Relaxed crystal structures

ScNi4Si2 (P42/mnm), relaxed in r2SCAN:
{"group": "P4_2/mnm", "cell": {"a": 6.981, "c": 3.583}, "sites": [["Sc", "2a", 0, 0, 0], ["Ni", "8i", 0.1637, 0.5839, 0], ["Si", "4f", 0.2779, 0.2779, 0]]}

CaNi4P2 (P42/mnm), relaxed in r2SCAN:
{"group": "P4_2/mnm", "cell": {"a": 7.117, "c": 3.51}, "sites": [["Ca", "2a", 0, 0, 0], ["Ni", "8i", 0.1658, 0.5812, 0], ["P", "4f", 0.276, 0.276, 0]]}

ScNi4S2 (P42/mnm), relaxed in r2SCAN:
{"group": "P4_2/mnm", "cell": {"a": 6.963, "c": 3.484}, "sites": [["Sc", "2a", 0, 0, 0], ["Ni", "8i", 0.1758, 0.5732, 0], ["S", "4f", 0.277, 0.277, 0]]}

ScNi4P2 (R-3m), relaxed in r2SCAN:
{"group": "R-3m", "cell": {"a": 3.793, "c": 20.829}, "sites": [["Sc", "3a", 0, 0, 0], ["Ni", "6c", 0, 0, 0.1406], ["Ni", "6c", 0, 0, 0.425], ["P", "6c", 0, 0, 0.2493]]}

ScNi4P2 (Cmmm), relaxed in r2SCAN:
{"group": "Cmmm", "cell": {"a": 3.73, "b": 12.266, "c": 3.732}, "sites": [["Sc", "2a", 0, 0, 0], ["Ni", "4j", 0, 0.1805, 0.5], ["Ni", "4i", 0, 0.3208, 0], ["P", "4j", 0, 0.4088, 0.5]]}
